Relaxed structures from a DFT study of F on O's site in amorphous In-Ga-Zn oxide (In:Ga:Zn = 2:1:1)

They can include metastable forms and reference structures, such as a clean host or a free molecule. Learned potentials proposed many of the starting structures, and made any amorphous part.

A periodic cell (FGa18In36O98Zn18, charge -1), relaxed in r2SCAN:
171
Lattice="12.996 0 0 0 12.996 0 0 0 12.996" pbc="T T T"
Zn 4.59 11.425 0.023
O 10.39 2.245 0.101
O 3.532 2.437 0.208
O 10.912 12.49 0.237
O 6.713 2.805 0.415
In 10.677 6.636 0.383
In 7.358 8.592 0.543
O 8.322 12.842 0.577
O 5.49 0.043 0.711
In 11.963 3.57 0.959
In 4.827 6.719 1.008
O 0.971 10.48 1.075
Zn 8.563 3.714 1.183
O 9.054 7.656 1.234
Ga 2.552 9.036 1.224
O 2.044 0.471 1.334
Ga 9.835 0.693 1.294
Zn 2.475 4.044 1.268
O 0.571 4.931 1.586
O 3.692 10.572 1.622
O 10.347 4.794 1.73
O 1.224 7.781 1.73
Zn 5.722 4 1.767
O 6.851 10.264 1.761
Zn 6.93 12.179 1.841
In 4.05 1.156 1.884
O 4.102 5.104 2.155
O 11.581 7.325 2.214
O 8.924 2.113 2.332
O 6.457 7.432 2.289
O 3.786 8.04 2.37
In 12.798 9.297 2.444
In 2.063 11.791 2.493
O 10.878 10.064 2.617
O 7.333 4.491 2.73
O 11.946 2.528 2.821
In 5.205 9.53 2.756
O 2.599 2.839 2.851
O 10.402 0.17 3
O 5.338 2.468 2.957
In 9.855 8.286 2.998
In 0.204 6.31 3.168
Ga 7.259 6.205 3.384
O 3.751 12.748 3.454
O 6.935 0.046 3.577
In 0.815 2.203 3.561
In 7.278 2.155 3.616
Ga 10.183 4.959 3.553
O 1.088 10.497 3.747
Ga 10.455 1.872 3.762
Zn 3.69 6.386 3.794
Zn 10.312 11.441 3.795
O 9.044 6.393 3.945
Zn 4.014 3.249 4.144
O 1.161 0.349 4.402
O 9.548 3.454 4.437
O 11.785 5.272 4.392
O 1.863 6.02 4.405
O 12.922 8.106 4.439
O 5.929 10.132 4.617
Ga 6.79 11.805 4.934
Ga 3.003 0.397 4.99
O 9.648 8.854 4.96
O 6.53 6.544 5.081
O 3.719 7.822 5.195
O 4.195 4.802 5.261
O 8.64 11.585 5.251
O 0.815 3.128 5.435
O 11.504 11.302 5.42
In 0.584 11.531 5.502
O 10.77 1.415 5.582
O 3.829 1.907 5.601
O 7.028 2.776 5.649
In 1.699 7.926 5.7
In 11.591 9.05 5.784
Zn 8.81 7.093 5.862
In 5.582 8.428 5.887
In 2.123 4.629 5.997
Ga 11.839 5.547 6.21
O 2.551 12.04 6.16
Zn 10.194 12.678 6.226
In 6.127 4.81 6.262
O 5.702 12.52 6.287
Zn 12.388 2.285 6.398
Zn 8.9 10.089 6.446
In 9.226 3.213 6.495
O 10.706 6.942 6.584
O 0.613 9.577 6.564
O 0.531 6.172 6.705
O 7.604 8.61 6.724
In 5.602 1.613 6.786
O 11.275 3.984 7.019
O 8.193 5.069 6.97
O 4.591 9.537 7.402
In 4.137 11.552 7.357
O 10.53 9.556 7.567
O 9.477 12.142 7.906
O 5.369 3.833 7.988
O 2.375 4.586 8.063
O 5.644 7.153 8.053
O 2.222 8.025 8.138
O 12.704 1.794 8.233
O 12.844 11.709 8.229
O 4.11 1.106 8.303
O 9.729 2.267 8.262
Zn 10.502 7.776 8.338
O 7.011 1.394 8.427
Ga 7.188 8.161 8.463
In 1.173 9.972 8.543
In 0.985 6.21 8.739
Ga 4.045 8.215 8.675
Ga 11.37 3.115 8.827
In 3.382 2.969 8.89
Zn 8.573 5.334 8.858
O 2.51 11.601 8.917
In 10.961 11.11 8.983
O 8.744 7.281 9.057
In 0.887 0.303 9.169
F 5.387 11.698 9.164
In 8.852 0.6 9.295
Zn 5.304 5.477 9.269
O 12.039 7.229 9.44
Zn 5.562 0.591 9.519
O 12.639 4.568 9.479
Zn 6.978 2.945 9.641
O 7.439 9.404 9.743
O 10.027 4.536 9.858
O 7.032 4.857 10.082
O 4.193 9.397 10.129
O 4.129 6.871 10.167
O 1.893 2.003 10.252
O 0.256 9.776 10.423
Zn 3.667 11.204 10.421
O 4.065 4.234 10.471
Ga 11.332 5.72 10.489
O 10.449 9.604 10.46
O 10.481 12.62 10.467
O 11.408 2.525 10.662
O 1.384 6.404 10.715
Ga 8.848 8.425 10.804
O 5.667 1.854 10.906
O 8.421 2.109 10.873
Ga 11.92 8.494 10.925
O 7.645 12.454 10.853
In 0.495 3.559 11.106
In 6.441 10.624 11.129
Ga 3 5.622 11.152
O 0.493 12.755 11.247
O 10.28 7.124 11.341
Ga 9.76 3.25 11.419
Ga 3.965 8.26 11.6
O 7.598 7.34 11.748
Ga 7.427 5.55 11.806
In 11.737 0.807 11.863
In 1.167 10.823 12.034
In 9.404 11.618 12.036
O 2.998 12.109 11.95
In 5.024 3.376 12.147
O 8.358 9.858 12.145
O 11.948 5.077 12.217
In 7.039 1.001 12.338
In 2.06 1.056 12.326
O 1.943 4.493 12.338
O 8.883 4.601 12.44
O 2.557 9.232 12.358
O 12.433 7.938 12.589
O 0.22 2.218 12.743
O 3.192 6.74 12.664
O 5.843 5.259 12.774
In 0.934 6.495 12.922
O 5.314 8.472 12.867

A periodic cell (FGa18In36O98Zn18, charge -1), relaxed in HSE06:
171
Lattice="12.996 0 0 0 12.996 0 0 0 12.996" pbc="T T T"
O 10.377 2.273 0.147
O 3.521 2.428 0.202
O 10.883 12.524 0.265
O 6.683 2.795 0.431
In 10.696 6.649 0.389
In 7.383 8.592 0.506
O 8.308 12.882 0.605
O 5.479 0.034 0.719
In 11.96 3.584 0.98
In 4.843 6.691 1.001
O 1.029 10.437 1.038
Zn 8.544 3.741 1.222
O 9.096 7.711 1.219
Ga 2.613 8.997 1.187
O 2.072 0.417 1.288
Ga 9.817 0.756 1.295
Zn 2.466 4.03 1.275
O 0.565 4.942 1.59
O 3.73 10.54 1.619
O 10.343 4.817 1.741
O 1.272 7.755 1.714
O 6.873 10.244 1.735
Zn 5.715 3.976 1.792
Zn 6.92 12.159 1.849
In 4.031 1.143 1.869
O 4.102 5.089 2.143
O 11.6 7.313 2.223
O 6.481 7.433 2.252
O 8.889 2.123 2.401
O 3.821 8.017 2.367
In 12.872 9.237 2.389
In 2.104 11.748 2.442
O 10.986 10.043 2.478
O 7.321 4.515 2.718
In 5.252 9.488 2.727
O 11.952 2.591 2.859
O 2.556 2.814 2.851
O 10.456 0.259 2.975
O 5.312 2.439 2.96
In 9.89 8.333 2.967
In 0.213 6.301 3.182
Ga 7.25 6.218 3.377
O 3.693 12.761 3.445
Zn 10.896 11.555 3.539
In 7.221 2.077 3.637
In 0.793 2.239 3.638
Ga 10.182 5.016 3.559
O 6.888 12.994 3.595
O 0.976 10.604 3.685
Ga 10.439 1.95 3.776
Zn 3.683 6.367 3.813
O 9.026 6.438 3.941
Zn 3.98 3.215 4.145
O 11.776 5.326 4.408
O 1.848 6.005 4.42
O 12.966 8.132 4.43
O 1.124 0.419 4.522
O 9.566 3.527 4.46
O 5.887 10.099 4.609
O 9.707 8.876 4.91
Ga 2.986 0.388 5.004
O 6.428 6.503 5.03
Ga 6.698 11.792 4.984
O 3.686 7.804 5.222
O 4.157 4.768 5.261
O 11.525 11.339 5.367
O 0.766 3.176 5.484
In 0.605 11.54 5.508
O 8.454 11.617 5.474
O 10.692 1.435 5.585
O 3.805 1.895 5.61
O 6.995 2.754 5.639
In 1.688 7.904 5.736
In 11.612 9.073 5.763
Zn 8.864 7.073 5.864
In 5.564 8.391 5.874
In 2.117 4.632 6.016
O 2.559 11.987 6.128
Zn 10.054 12.649 6.139
In 6.114 4.788 6.233
Ga 11.844 5.555 6.228
O 5.577 12.545 6.28
Zn 12.34 2.279 6.43
Zn 8.87 10.022 6.374
In 9.231 3.225 6.494
O 10.734 6.97 6.597
O 0.612 9.59 6.564
O 0.534 6.183 6.728
O 7.608 8.518 6.681
In 5.563 1.628 6.813
O 8.182 5.065 6.948
O 11.267 4.004 7.043
In 4.111 11.495 7.349
O 4.613 9.51 7.389
O 10.525 9.598 7.512
O 9.562 12.257 7.948
O 5.343 3.859 7.954
O 2.352 4.589 8.075
O 5.648 7.154 8.063
O 2.218 8.031 8.145
O 4.082 1.17 8.332
O 12.661 1.787 8.263
O 9.683 2.334 8.293
Zn 10.527 7.841 8.349
O 12.845 11.695 8.285
O 6.992 1.399 8.437
Ga 7.202 8.145 8.444
In 1.166 9.969 8.549
Ga 4.05 8.199 8.666
Zn 8.586 5.334 8.843
In 0.979 6.202 8.758
In 3.348 2.992 8.911
Ga 11.344 3.127 8.859
O 2.517 11.569 8.894
O 8.765 7.28 9.04
In 10.938 11.128 8.976
In 0.836 0.309 9.2
F 5.366 11.724 9.15
In 8.86 0.629 9.317
Zn 5.307 5.462 9.256
O 12.051 7.207 9.445
Zn 5.533 0.617 9.519
O 12.635 4.552 9.513
Zn 6.997 2.932 9.671
O 7.462 9.396 9.716
O 10.027 4.542 9.884
O 7.043 4.853 10.067
O 4.233 9.37 10.11
O 4.125 6.849 10.16
O 1.857 1.996 10.266
O 10.492 9.532 10.358
O 0.309 9.742 10.443
Zn 3.683 11.169 10.393
O 4.054 4.22 10.483
Ga 11.333 5.716 10.507
O 10.479 12.598 10.517
O 11.382 2.514 10.694
O 1.388 6.389 10.72
Ga 8.877 8.419 10.78
O 5.671 1.857 10.928
O 8.424 2.101 10.902
Ga 11.957 8.474 10.92
O 7.652 12.471 10.877
In 0.476 3.55 11.135
In 6.475 10.624 11.098
Ga 3.002 5.617 11.159
O 0.486 12.747 11.267
Ga 9.749 3.257 11.445
O 10.3 7.119 11.356
Ga 4.01 8.237 11.58
O 7.632 7.336 11.734
Ga 7.423 5.549 11.791
In 11.733 0.8 11.885
O 3.007 12.101 11.91
In 1.217 10.811 12.017
O 8.41 9.863 12.112
In 9.371 11.665 12.076
In 5.014 3.37 12.157
O 11.938 5.064 12.236
In 2.053 1.044 12.313
O 1.93 4.49 12.341
O 2.625 9.232 12.336
In 7.012 1 12.356
O 8.854 4.588 12.453
O 12.455 7.907 12.587
O 5.835 5.251 12.74
O 3.201 6.731 12.665
O 0.204 2.21 12.759
In 0.947 6.47 12.923
O 5.342 8.422 12.86
Zn 4.605 11.413 12.992

A periodic cell (Ga18In36O99Zn18), relaxed in r2SCAN:
171
Lattice="12.996 0 0 0 12.996 0 0 0 12.996" pbc="T T T"
O 5.313 8.508 0.041
O 10.392 2.234 0.165
O 10.885 12.438 0.234
O 3.506 2.477 0.315
In 10.329 6.332 0.383
Zn 4.013 11.756 0.449
O 6.702 2.798 0.506
In 7.338 8.676 0.458
O 8.296 12.817 0.598
O 5.437 0.014 0.79
O 0.985 10.489 1.038
O 2.384 0.121 1.114
In 11.997 3.502 1.062
In 4.846 6.669 1.068
O 8.996 7.726 1.18
Ga 2.568 8.977 1.248
Ga 9.831 0.625 1.335
Zn 8.514 3.614 1.256
Zn 2.433 4.058 1.33
In 12.49 9.073 1.479
O 1.194 7.739 1.631
O 0.558 4.897 1.657
O 10.282 4.649 1.783
O 6.863 10.244 1.799
Zn 5.701 3.95 1.869
O 3.567 10.526 1.904
Zn 6.922 12.14 1.886
In 3.981 1.204 2.041
O 11.486 7.197 2.019
O 4.087 5.038 2.172
O 6.451 7.423 2.314
O 10.912 10.038 2.327
O 8.892 1.994 2.427
O 3.755 7.973 2.419
In 1.899 11.767 2.604
O 7.322 4.461 2.771
In 5.251 9.416 2.769
O 11.956 2.541 2.947
O 2.488 2.809 2.932
In 9.857 8.331 2.935
O 10.538 0.145 2.987
O 5.29 2.451 3.085
In 0.175 6.41 3.156
Ga 7.234 6.185 3.408
Zn 11.437 11.516 3.453
Ga 10.165 4.937 3.597
O 3.279 12.993 3.649
O 6.8 12.994 3.611
In 7.242 2.076 3.711
Ga 10.439 1.827 3.812
O 0.396 11.321 3.817
In 0.736 2.573 3.917
Zn 3.702 6.386 3.853
O 9.033 6.399 3.898
Zn 3.943 3.274 4.215
O 12.97 8.208 4.327
O 11.78 5.324 4.351
O 1.847 6.044 4.382
O 9.534 3.444 4.462
O 5.798 10.109 4.66
O 9.714 8.83 4.894
O 6.385 6.484 5.03
Ga 6.602 11.802 5.015
Ga 2.764 0.573 5.308
O 0.832 0.914 5.285
O 4.181 4.849 5.282
O 3.68 7.828 5.278
O 11.344 11.304 5.464
In 1.65 7.969 5.608
O 8.308 11.562 5.579
O 10.641 1.392 5.655
O 6.982 2.756 5.698
O 0.564 3.632 5.681
In 11.635 9.094 5.696
O 3.675 2.086 5.772
Zn 9.002 7.014 5.812
In 5.57 8.389 5.918
In 0.374 11.78 5.885
In 2.213 4.809 6.12
Zn 9.92 12.582 6.088
Ga 12.018 5.411 6.187
In 6.153 4.797 6.272
O 2.479 12.032 6.27
O 5.48 12.641 6.252
Zn 8.877 9.963 6.367
Zn 12.474 2.089 6.463
In 9.288 3.165 6.517
O 10.855 6.873 6.516
O 0.615 9.598 6.546
O 7.67 8.381 6.585
O 0.605 6.311 6.763
In 5.521 1.69 6.881
O 8.221 5.042 6.96
O 11.261 3.987 7.097
In 4.139 11.561 7.444
O 4.703 9.542 7.501
O 10.538 9.527 7.542
O 5.334 3.867 7.992
O 9.493 12.247 7.957
O 5.694 7.098 8.1
O 12.835 11.784 8.119
O 2.439 4.769 8.191
Zn 10.605 7.714 8.229
O 12.733 1.814 8.337
Ga 7.363 7.907 8.324
O 3.995 1.218 8.375
O 9.691 2.379 8.394
O 2.32 8.162 8.377
O 6.959 1.432 8.504
In 1.159 9.97 8.518
Zn 8.65 5.181 8.843
In 1.027 6.344 8.808
Ga 4.18 8.279 8.795
In 3.352 3.077 8.944
Ga 11.4 3.153 8.868
In 10.926 11.138 8.929
O 8.9 7.125 9.042
O 2.437 11.579 8.973
In 0.938 0.306 9.196
In 8.846 0.663 9.319
Zn 5.313 5.474 9.297
O 5.299 11.805 9.271
O 7.755 9.323 9.381
O 12.668 4.628 9.538
O 12.069 7.297 9.481
Zn 5.442 0.644 9.582
Zn 6.979 2.932 9.731
O 10.061 4.557 9.999
O 7.063 4.841 10.087
O 4.168 6.973 10.246
O 1.899 2.057 10.316
O 4.693 9.479 10.339
Zn 3.755 11.207 10.336
O 0.197 9.91 10.368
In 6.639 10.645 10.39
O 4.083 4.315 10.538
Ga 11.379 5.773 10.521
O 10.415 9.68 10.511
O 10.463 12.632 10.493
O 11.449 2.544 10.73
Ga 8.909 8.392 10.719
O 1.39 6.5 10.796
Ga 11.904 8.598 10.911
O 7.594 12.462 10.884
O 5.643 1.888 10.999
O 8.42 2.11 10.985
In 0.478 3.546 11.153
Ga 3.003 5.696 11.21
O 0.525 12.784 11.266
O 10.369 7.197 11.419
Ga 9.782 3.249 11.484
O 7.61 7.366 11.652
Ga 4.079 8.288 11.696
Ga 7.419 5.572 11.783
O 3.072 12.117 11.811
In 11.732 0.78 11.885
O 8.124 9.928 11.927
In 1.235 10.841 11.966
In 9.354 11.6 12.021
In 4.997 3.414 12.229
In 2.102 1.102 12.296
O 11.972 5.161 12.29
In 6.991 0.991 12.406
O 1.923 4.521 12.358
O 2.703 9.344 12.389
O 8.899 4.677 12.518
O 12.622 8.228 12.539
O 3.229 6.78 12.72
O 0.243 2.181 12.819
O 5.868 5.284 12.771
In 0.834 6.429 12.912
